Relaxed surfaces of Sr2Ag3 (Cmcm)

Miller indices refer to the conventional cell with roughly a = 4.3 Å, b = 29.4 Å, c = 4.7 Å. A slab's termination, or an adsorbate's site, needn't be the most stable one. Unless it was free, the lattice is the bulk crystal's, which may come from another functional.

A (010) slab (6 Ag and 4 Sr atoms), relaxed in RPBE:
10
Lattice="4.3697 0 0 0 4.8611 0 0 0 27.3823" pbc="T T F"
Sr 0 3.646 7.708
Ag 2.185 1.215 8.645
Ag 2.185 3.646 10.182
Sr 0 1.215 11.58
Ag 2.185 3.646 12.993
Ag 2.185 1.215 14.389
Sr 0 3.646 15.802
Ag 2.185 1.215 17.2
Ag 2.185 3.646 18.737
Sr 0 1.215 19.674

A (010) slab with H added as an adsorbate (12 Ag, 1 H and 8 Sr atoms), relaxed in RPBE with the first 14 atoms held:
21
Lattice="4.3697 4.8611 0 -4.3697 4.8611 0 0 0 27.3823" pbc="T T F"
Sr 0 3.646 6.458
Sr 0 8.507 6.458
Ag -2.185 6.076 7.395
Ag 2.185 6.076 7.395
Ag -2.185 3.646 8.932
Ag 2.185 3.646 8.932
Sr 0 1.215 10.33
Sr 0 6.076 10.33
Ag -2.185 3.646 11.743
Ag 2.185 3.646 11.743
Ag -2.185 6.076 13.139
Ag 2.185 6.076 13.139
Sr 0 3.646 14.552
Sr 0 8.507 14.552
Ag -2.185 6.055 15.909
Ag 2.185 6.196 15.982
Ag 2.185 3.682 17.4
Ag -2.185 3.652 17.625
Sr 0.078 1.174 18.416
Sr -0.078 6.036 18.416
H -2.185 4.782 19.18

A (010) slab with H added as an adsorbate (12 Ag, 1 H and 8 Sr atoms), relaxed in RPBE with the first 14 atoms held:
21
Lattice="4.3697 4.8611 0 -4.3697 4.8611 0 0 0 27.3823" pbc="T T F"
Sr 0 3.646 6.458
Sr 0 8.507 6.458
Ag -2.185 6.076 7.395
Ag 2.185 6.076 7.395
Ag -2.185 3.646 8.932
Ag 2.185 3.646 8.932
Sr 0 1.215 10.33
Sr 0 6.076 10.33
Ag -2.185 3.646 11.743
Ag 2.185 3.646 11.743
Ag -2.185 6.076 13.139
Ag 2.185 6.076 13.139
Sr 0 3.646 14.552
Sr 0 8.507 14.552
Ag -2.181 6.077 15.948
Ag 2.187 6.078 15.924
Ag 2.185 3.594 17.398
Ag -2.178 3.699 17.399
Sr -0.186 1.215 18.554
Sr 0.193 6.079 18.554
H 2.189 6.084 19.877

A (010) slab with H added as an adsorbate (12 Ag, 1 H and 8 Sr atoms), relaxed in RPBE with the first 14 atoms held:
21
Lattice="4.3697 4.8611 0 -4.3697 4.8611 0 0 0 27.3823" pbc="T T F"
Sr 0 3.646 6.458
Sr 0 8.507 6.458
Ag -2.185 6.076 7.395
Ag 2.185 6.076 7.395
Ag -2.185 3.646 8.932
Ag 2.185 3.646 8.932
Sr 0 1.215 10.33
Sr 0 6.076 10.33
Ag -2.185 3.646 11.743
Ag 2.185 3.646 11.743
Ag -2.185 6.076 13.139
Ag 2.185 6.076 13.139
Sr 0 3.646 14.552
Sr 0 8.507 14.552
Ag -2.185 6.076 15.937
Ag 2.185 6.076 15.937
Ag -1.955 3.646 17.505
Ag 1.955 3.646 17.505
H 0 3.646 18.215
Sr 0 1.082 18.396
Sr 0 6.209 18.396

A (010) slab with H added as an adsorbate (12 Ag, 1 H and 8 Sr atoms), relaxed in RPBE with the first 14 atoms held:
21
Lattice="4.3697 4.8611 0 -4.3697 4.8611 0 0 0 27.3823" pbc="T T F"
Sr 0 3.646 6.458
Sr 0 8.507 6.458
Ag -2.185 6.076 7.395
Ag 2.185 6.076 7.395
Ag -2.185 3.646 8.932
Ag 2.185 3.646 8.932
Sr 0 1.215 10.33
Sr 0 6.076 10.33
Ag -2.185 3.646 11.743
Ag 2.185 3.646 11.743
Ag -2.185 6.076 13.139
Ag 2.185 6.076 13.139
Sr 0 3.646 14.552
Sr 0 8.507 14.552
Ag 2.185 6.03 15.949
Ag -2.185 6.123 15.949
Ag -2.185 3.646 17.445
Ag 2.185 3.646 17.543
Sr 0 1.215 18.422
Sr 0 6.076 18.422
H 2.185 3.646 19.343

A (010) slab with OH added as an adsorbate (12 Ag, 1 H, 1 O and 8 Sr atoms), relaxed in RPBE with the first 14 atoms held:
22
Lattice="4.3697 4.8611 0 -4.3697 4.8611 0 0 0 27.3823" pbc="T T F"
Sr 0 3.646 6.458
Sr 0 8.507 6.458
Ag -2.185 6.076 7.395
Ag 2.185 6.076 7.395
Ag -2.185 3.646 8.932
Ag 2.185 3.646 8.932
Sr 0 1.215 10.33
Sr 0 6.076 10.33
Ag -2.185 3.646 11.743
Ag 2.185 3.646 11.743
Ag -2.185 6.076 13.139
Ag 2.185 6.076 13.139
Sr 0 3.646 14.552
Sr 0 8.507 14.552
Ag -2.183 6.076 15.986
Ag 2.187 6.077 15.986
Ag -2.782 3.646 17.437
Ag 2.776 3.646 17.442
Sr 0.003 1.703 18.505
Sr 0.003 5.588 18.505
O -0.045 3.646 19.944
H -0.345 3.646 20.865

A (010) slab (12 Ag and 8 Sr atoms), relaxed in RPBE with the first 14 atoms held:
20
Lattice="4.3697 4.8611 0 -4.3697 4.8611 0 0 0 27.3823" pbc="T T F"
Sr 0 3.646 6.458
Sr 0 8.507 6.458
Ag -2.185 6.076 7.395
Ag 2.185 6.076 7.395
Ag -2.185 3.646 8.932
Ag 2.185 3.646 8.932
Sr 0 1.215 10.33
Sr 0 6.076 10.33
Ag -2.185 3.646 11.743
Ag 2.185 3.646 11.743
Ag -2.185 6.076 13.139
Ag 2.185 6.076 13.139
Sr 0 3.646 14.552
Sr 0 8.507 14.552
Ag -2.175 6.076 15.951
Ag 2.195 6.077 15.951
Ag -2.175 3.646 17.484
Ag 2.199 3.646 17.483
Sr 0.012 1.219 18.438
Sr 0.012 6.073 18.438

A (010) slab with N added as an adsorbate (12 Ag, 1 N and 8 Sr atoms), relaxed in RPBE with the first 14 atoms held:
21
Lattice="4.3697 4.8611 0 -4.3697 4.8611 0 0 0 27.3823" pbc="T T F"
Sr 0 3.646 6.458
Sr 0 8.507 6.458
Ag -2.185 6.076 7.395
Ag 2.185 6.076 7.395
Ag -2.185 3.646 8.932
Ag 2.185 3.646 8.932
Sr 0 1.215 10.33
Sr 0 6.076 10.33
Ag -2.185 3.646 11.743
Ag 2.185 3.646 11.743
Ag -2.185 6.076 13.139
Ag 2.185 6.076 13.139
Sr 0 3.646 14.552
Sr 0 8.507 14.552
Ag 2.185 6.019 15.898
Ag -2.185 6.062 15.968
Ag -2.184 3.688 17.396
Ag 2.184 3.574 17.503
N 2.185 6.517 18.079
Sr 0.023 1.14 18.576
Sr -0.024 6.002 18.574

A (010) slab with N added as an adsorbate (12 Ag, 1 N and 8 Sr atoms), relaxed in RPBE with the first 14 atoms held:
21
Lattice="4.3697 4.8611 0 -4.3697 4.8611 0 0 0 27.3823" pbc="T T F"
Sr 0 3.646 6.458
Sr 0 8.507 6.458
Ag -2.185 6.076 7.395
Ag 2.185 6.076 7.395
Ag -2.185 3.646 8.932
Ag 2.185 3.646 8.932
Sr 0 1.215 10.33
Sr 0 6.076 10.33
Ag -2.185 3.646 11.743
Ag 2.185 3.646 11.743
Ag -2.185 6.076 13.139
Ag 2.185 6.076 13.139
Sr 0 3.646 14.552
Sr 0 8.507 14.552
Ag 2.185 6.076 15.839
Ag -2.185 6.076 16.031
Ag -2.185 3.596 17.513
Ag 2.185 3.696 17.513
N 2.185 6.076 18.007
Sr 0.071 1.215 18.593
Sr -0.071 6.076 18.593

A (010) slab with N added as an adsorbate (12 Ag, 1 N and 8 Sr atoms), relaxed in RPBE with the first 14 atoms held:
21
Lattice="4.3697 4.8611 0 -4.3697 4.8611 0 0 0 27.3823" pbc="T T F"
Sr 0 3.646 6.458
Sr 0 8.507 6.458
Ag -2.185 6.076 7.395
Ag 2.185 6.076 7.395
Ag -2.185 3.646 8.932
Ag 2.185 3.646 8.932
Sr 0 1.215 10.33
Sr 0 6.076 10.33
Ag -2.185 3.646 11.743
Ag 2.185 3.646 11.743
Ag -2.185 6.076 13.139
Ag 2.185 6.076 13.139
Sr 0 3.646 14.552
Sr 0 8.507 14.552
Ag 2.083 5.98 15.898
Ag -2.287 6.173 15.898
N 0.597 8.507 17.075
Ag -1.638 3.646 17.399
Ag 1.293 3.646 17.539
Sr -0.114 0.704 18.232
Sr -0.114 6.588 18.232

A (010) slab with H added as an adsorbate (12 Ag, 1 H and 8 Sr atoms), relaxed in RPBE with the first 10 atoms held:
21
Lattice="4.3697 4.8611 0 -4.3697 4.8611 0 0 0 27.3823" pbc="T T F"
Sr 0 3.646 6.458
Sr 0 8.507 6.458
Ag -2.185 6.076 7.395
Ag 2.185 6.076 7.395
Ag -2.185 3.646 8.932
Ag 2.185 3.646 8.932
Sr 0 1.215 10.33
Sr 0 6.076 10.33
Ag -2.185 3.646 11.743
Ag 2.185 3.646 11.743
Ag -2.188 6.075 13.143
Ag 2.182 6.078 13.143
Sr -0.018 8.507 14.494
Sr 0.009 3.646 14.587
Ag -2.231 6.098 15.947
Ag 2.139 6.055 15.947
Ag -1.966 3.646 17.463
Ag 1.971 3.646 17.541
Sr -0.055 0.948 18.388
Sr -0.055 6.343 18.388
H 3.179 3.646 19.103

A (010) slab with H added as an adsorbate (12 Ag, 1 H and 8 Sr atoms), relaxed in RPBE with the first 10 atoms held:
21
Lattice="4.3697 4.8611 0 -4.3697 4.8611 0 0 0 27.3823" pbc="T T F"
Sr 0 3.646 6.458
Sr 0 8.507 6.458
Ag -2.185 6.076 7.395
Ag 2.185 6.076 7.395
Ag -2.185 3.646 8.932
Ag 2.185 3.646 8.932
Sr 0 1.215 10.33
Sr 0 6.076 10.33
Ag -2.185 3.646 11.743
Ag 2.185 3.646 11.743
Ag -2.183 6.077 13.161
Ag 2.183 6.077 13.161
Sr 0 3.647 14.476
Sr 0 8.512 14.5
Ag -2.182 6.082 15.977
Ag 2.182 6.082 15.977
Ag -1.618 3.651 17.429
Ag 1.618 3.651 17.429
Sr 0 0.765 18.451
Sr 0 6.538 18.455
H 0 8.514 19.773

A (010) slab with AgSr2 beyond the crystal's formula (10 Ag and 8 Sr atoms), relaxed in r2SCAN:
18
Lattice="4.2282 0 0 0 4.7262 0 0 0 40.1924" pbc="T T F"
Sr 0 3.545 8.033
Ag 2.114 1.182 8.994
Ag 2.114 3.545 10.595
Sr 0 1.182 11.53
Sr 2.114 3.545 14.249
Ag 0 1.182 15.158
Ag 0 3.545 16.695
Sr 2.114 1.182 18.048
Ag 0 3.545 19.422
Ag 0 1.182 20.77
Sr 2.114 3.545 22.144
Ag 0 1.182 23.498
Ag 0 3.545 25.034
Sr 2.114 1.182 25.943
Sr 0 3.545 28.662
Ag 2.114 1.182 29.597
Ag 2.114 3.545 31.198
Sr 0 1.182 32.16

A (010) slab with Ag2Sr2 beyond the crystal's formula (8 Ag and 6 Sr atoms), relaxed in r2SCAN:
14
Lattice="4.2282 0 0 0 4.7262 0 0 0 33.9272" pbc="T T F"
Sr 0 1.182 7.97
Ag 2.114 3.545 8.962
Ag 2.114 1.182 10.426
Sr 0 3.545 11.796
Ag 2.114 1.182 13.16
Ag 2.114 3.545 14.702
Sr 0 1.182 15.612
Sr 2.114 3.545 18.315
Ag 0 1.182 19.226
Ag 0 3.545 20.767
Sr 2.114 1.182 22.131
Ag 0 3.545 23.501
Ag 0 1.182 24.965
Sr 2.114 3.545 25.957
